Relaxed structures from a DFT study of the etch step (*O)2SiF2 + SF4(g) → (*O)SiF3 + *OSF3 (SF4 breaking the Si-O back bond; once the site has reacted with 1 HF) on α-cristobalite SiO2(101) with 4.9 single silanols per nm²

They can include metastable forms, forms that only their symmetry keeps from distorting, and reference structures, such as a clean host or a free molecule. Many lattices were held, and may come from another functional. Learned potentials proposed many of the starting structures, and made any amorphous part.

A slab (6 F, 16 H, 63 O, 1 S and 32 Si atoms), relaxed in r2SCAN+rVV10 with the first 40 atoms held:
118
Lattice="12.8567 0 0 -2.0524 12.6918 0 0 0 25" pbc="T T F"
H 7.08 2.814 6
H 3.353 5.987 6
H -0.375 9.16 6
H 8.755 12.333 6
H 1.73 0.184 6.474
H 10.859 3.357 6.474
H 7.132 6.53 6.474
H 3.405 9.703 6.474
O 5.86 1.102 7.332
O 2.133 4.275 7.332
O 11.262 7.448 7.332
O 7.535 10.621 7.332
Si 6.589 2.542 7.355
Si 2.862 5.715 7.355
Si -0.866 8.888 7.355
Si 8.264 12.061 7.355
Si 2.254 0.295 7.843
O 9.267 0.518 7.774
Si 11.383 3.467 7.843
O 5.539 3.691 7.774
Si 7.656 6.64 7.843
O 1.812 6.864 7.774
Si 3.929 9.813 7.843
O 10.941 10.037 7.774
O 0 2.816 7.898
O 9.129 5.989 7.898
O 5.402 9.162 7.898
O 1.675 12.335 7.898
Si 5.232 0.017 8.345
O 2.383 1.84 8.29
Si 1.505 3.19 8.345
O 11.512 5.013 8.29
Si 10.634 6.363 8.345
O 7.785 8.186 8.29
Si 6.907 9.536 8.345
O 4.058 11.358 8.29
O 7.806 2.577 8.414
O 4.078 5.75 8.414
O 0.351 8.923 8.414
O 9.481 12.096 8.414
Si 10.778 11.238 8.849
Si 9.102 1.716 8.854
O 10.409 2.668 8.871
Si 5.376 4.891 8.858
O 6.683 5.841 8.866
Si 1.65 8.063 8.852
O 2.952 9.022 8.867
O -0.772 12.191 8.867
O 5.225 0.65 9.849
O 1.564 3.926 9.771
O 10.673 7.006 9.822
O 6.932 10.165 9.825
O 1.449 7.478 10.344
O 10.561 10.661 10.339
O 8.899 1.138 10.362
O 5.192 4.297 10.356
O 0.469 2.067 11.174
Si 0.99 3.596 11.228
O 9.308 5.262 11.218
Si 4.586 0.388 11.301
Si 10.043 6.707 11.273
O 5.673 8.356 11.268
Si 6.302 9.85 11.283
O 1.814 11.637 11.3
O -0.163 4.653 11.622
O 8.994 7.871 11.651
O 5.099 10.85 11.651
O 11.136 0.824 11.764
Si 9.615 1.323 11.798
O 3.539 1.541 11.754
Si -1.727 10.783 11.848
Si 5.742 4.449 11.876
Si 1.988 7.61 11.867
O -0.262 10.116 11.95
H 5.265 11.764 11.91
O 7.227 3.838 12.027
O 3.475 7.009 12
Si 12.644 1.075 12.261
O 9.604 2.855 12.291
O 2.189 3.762 12.292
Si 8.756 4.232 12.346
O 5.828 5.984 12.334
O 2.083 9.159 12.325
O 7.534 9.973 12.338
Si 1.247 10.534 12.345
O -1.533 12.332 12.284
O 5.842 0.441 12.397
O 11.228 6.724 12.375
Si 5.004 7.377 12.378
Si -0.34 5.82 12.745
Si 3.365 2.788 12.8
O 0.968 6.77 12.808
Si 8.798 9.049 12.751
O 10.122 9.978 12.818
O 8.87 0.347 12.884
O 4.768 3.59 12.857
O -0.149 1.807 13.716
O 8.912 4.923 13.812
O 1.369 11.274 13.794
O 5.045 8.038 13.851
S 5.441 0.785 13.986
F 6.699 1.689 14.137
H 0.713 1.776 14.161
H 9.799 4.885 14.198
O -0.702 5.123 14.171
H 5.897 8.314 14.21
O 8.423 8.398 14.192
O 2.825 2.318 14.26
H -0.371 4.228 14.312
F 8.8 12.056 14.317
Si 7.283 12.454 14.31
H 8.7 7.489 14.353
F 4.028 12.146 14.473
H 1.402 10.729 14.585
F 6.444 11.196 14.708
H 3.423 1.965 14.935
F 9.134 0.851 15.422
F 5.089 1.135 15.675

A slab (6 F, 16 H, 63 O, 1 S and 32 Si atoms), relaxed in r2SCAN+rVV10 with the first 40 atoms held:
118
Lattice="12.8567 0 0 -2.0524 12.6918 0 0 0 25" pbc="T T F"
H 7.08 2.814 6
H 3.353 5.987 6
H -0.375 9.16 6
H 8.755 12.333 6
H 1.73 0.184 6.474
H 10.859 3.357 6.474
H 7.132 6.53 6.474
H 3.405 9.703 6.474
O 5.86 1.102 7.332
O 2.133 4.275 7.332
O 11.262 7.448 7.332
O 7.535 10.621 7.332
Si 6.589 2.542 7.355
Si 2.862 5.715 7.355
Si -0.866 8.888 7.355
Si 8.264 12.061 7.355
Si 2.254 0.295 7.843
O 9.267 0.518 7.774
Si 11.383 3.467 7.843
O 5.539 3.691 7.774
Si 7.656 6.64 7.843
O 1.812 6.864 7.774
Si 3.929 9.813 7.843
O 10.941 10.037 7.774
O 0 2.816 7.898
O 9.129 5.989 7.898
O 5.402 9.162 7.898
O 1.675 12.335 7.898
Si 5.232 0.017 8.345
O 2.383 1.84 8.29
Si 1.505 3.19 8.345
O 11.512 5.013 8.29
Si 10.634 6.363 8.345
O 7.785 8.186 8.29
Si 6.907 9.536 8.345
O 4.058 11.358 8.29
O 7.806 2.577 8.414
O 4.078 5.75 8.414
O 0.351 8.923 8.414
O 9.481 12.096 8.414
Si 1.65 8.062 8.849
Si 10.778 11.238 8.847
Si 9.102 1.716 8.851
O 10.409 2.67 8.869
Si 5.377 4.891 8.855
O 6.681 5.845 8.865
O 2.95 9.023 8.867
O -0.772 12.191 8.866
O 1.548 3.956 9.756
O 10.673 7.021 9.816
O 6.935 10.146 9.835
O 5.233 0.609 9.872
O 5.201 4.289 10.349
O 1.449 7.455 10.333
O 10.556 10.664 10.338
O 8.901 1.135 10.355
O 0.454 2.133 11.185
Si 0.958 3.668 11.214
O 9.207 5.357 11.201
Si 4.499 0.436 11.3
Si 9.995 6.77 11.252
O 5.514 8.455 11.275
Si 6.244 9.902 11.28
O 1.687 11.704 11.321
O 3.481 1.67 11.571
O -0.202 4.726 11.588
O 8.98 7.972 11.596
O 5.14 11.037 11.594
O 11.132 0.871 11.769
Si 9.616 1.385 11.784
Si 5.725 4.478 11.874
Si 1.951 7.63 11.862
Si 11.089 10.82 11.856
H 5.506 11.89 11.867
O -0.324 10.114 12.011
O 7.203 3.866 12.084
O 3.421 7.011 12.074
O 9.63 2.947 12.174
O 2.062 9.197 12.247
Si 12.639 1.123 12.258
O 2.154 3.87 12.277
Si 8.739 4.285 12.329
O 5.813 6.036 12.265
Si 1.195 10.549 12.346
O -1.541 12.375 12.255
O 11.155 6.762 12.382
Si 4.957 7.406 12.384
O 7.431 9.964 12.388
O 5.566 0.527 12.545
Si 3.325 2.844 12.697
Si -0.398 5.871 12.729
Si 8.745 9.095 12.744
O 4.723 3.641 12.843
O 0.895 6.84 12.809
O 10.032 10.079 12.827
O 8.823 0.459 12.889
O -0.14 1.819 13.73
O 8.954 4.94 13.804
O 1.378 11.22 13.818
O 5.071 8.022 13.875
Si 5.892 0.39 14.091
H 0.761 1.861 14.097
O 2.76 2.24 14.099
H 9.863 4.921 14.14
O -0.757 5.151 14.146
F 8.561 12.121 14.058
H 5.955 8.207 14.216
O 8.415 8.385 14.169
H -0.402 4.265 14.291
H 8.762 7.499 14.324
S 9.283 0.09 14.544
F 6.899 1.512 14.539
F 4.424 11.68 14.464
H 3.293 1.608 14.597
H 1.423 10.636 14.579
F 9.771 1.571 14.718
F 4.665 0.627 15.065
F 7.754 12.517 16.112

A slab (6 F, 16 H, 63 O, 1 S and 32 Si atoms), relaxed in r2SCAN+rVV10 with the first 40 atoms held:
118
Lattice="12.8567 0 0 -2.0524 12.6918 0 0 0 25" pbc="T T F"
H 7.08 2.814 6
H 3.353 5.987 6
H -0.375 9.16 6
H 8.755 12.333 6
H 1.73 0.184 6.474
H 10.859 3.357 6.474
H 7.132 6.53 6.474
H 3.405 9.703 6.474
O 5.86 1.102 7.332
O 2.133 4.275 7.332
O 11.262 7.448 7.332
O 7.535 10.621 7.332
Si 6.589 2.542 7.355
Si 2.862 5.715 7.355
Si -0.866 8.888 7.355
Si 8.264 12.061 7.355
Si 2.254 0.294 7.843
O 9.266 0.518 7.774
Si 11.383 3.467 7.843
O 5.539 3.691 7.774
Si 7.656 6.64 7.843
O 1.812 6.864 7.774
Si 3.929 9.813 7.843
O 10.942 10.037 7.774
O 0 2.816 7.898
O 9.129 5.989 7.898
O 5.402 9.162 7.898
O 1.675 12.335 7.898
Si 5.232 0.017 8.345
O 2.383 1.84 8.29
Si 1.505 3.19 8.345
O 11.512 5.013 8.29
Si 10.634 6.363 8.345
O 7.785 8.186 8.29
Si 6.907 9.536 8.345
O 4.058 11.358 8.29
O 7.806 2.577 8.414
O 4.078 5.75 8.414
O 0.351 8.923 8.414
O 9.48 12.096 8.414
Si 10.773 11.236 8.848
Si 9.101 1.715 8.853
O 10.409 2.664 8.875
Si 5.379 4.895 8.851
O 6.681 5.849 8.862
Si 1.651 8.062 8.856
O 2.949 9.028 8.864
O -0.771 12.186 8.868
O 1.572 3.926 9.775
O 10.676 7.044 9.805
O 6.995 10.16 9.817
O 5.216 0.584 9.888
O 5.222 4.29 10.339
O 1.478 7.463 10.343
O 10.503 10.673 10.33
O 8.872 1.121 10.365
H 5.558 12.052 10.993
O 0.466 2.112 11.198
Si 0.991 3.639 11.244
O 9.275 5.354 11.193
Si 4.534 0.44 11.344
Si 10.03 6.784 11.256
Si 6.305 10.004 11.27
O 5.495 8.614 11.366
O 5.284 11.245 11.446
O 1.755 11.728 11.522
O -0.159 4.712 11.612
O 8.99 7.96 11.624
O 11.144 0.833 11.675
O 3.602 1.701 11.706
Si 9.645 1.385 11.774
Si 5.779 4.565 11.84
O -0.297 10.102 11.834
Si 11.11 10.796 11.824
Si 1.993 7.647 11.873
O 7.242 3.917 12.049
O 5.905 6.141 12.136
O 3.474 7.04 12.069
Si 12.635 1.08 12.233
O 9.657 2.941 12.157
O -1.525 12.347 12.247
O 2.165 3.814 12.333
Si 8.782 4.296 12.321
O 2.086 9.209 12.265
O 11.211 6.781 12.36
Si 4.999 7.462 12.398
O 7.51 10.05 12.356
Si 1.148 10.509 12.431
O 5.797 0.613 12.457
Si -0.352 5.883 12.73
Si 8.774 9.114 12.746
Si 3.426 2.921 12.791
O 4.755 3.825 12.846
O 0.955 6.828 12.811
O 10.104 10.032 12.829
O 8.93 0.51 12.952
O -0.233 1.776 13.706
F 3.611 11.286 13.675
O 9.002 4.932 13.799
S 6.2 0.219 13.884
O 5.117 7.959 13.929
O 0.902 10.945 13.967
H 9.911 4.914 14.136
O -0.742 5.2 14.157
O 8.372 8.446 14.172
H 0.477 1.517 14.305
F 6.478 1.843 14.26
O 3.015 2.368 14.256
H 5.987 8.224 14.254
F 8.857 12.136 14.322
H -0.279 4.39 14.4
H 8.769 7.599 14.401
Si 7.35 12.567 14.352
H 1.698 11.048 14.497
F 6.503 11.309 14.743
F 4.865 0.371 14.774
H 3.713 2.024 14.819
F 9.226 0.933 15.496
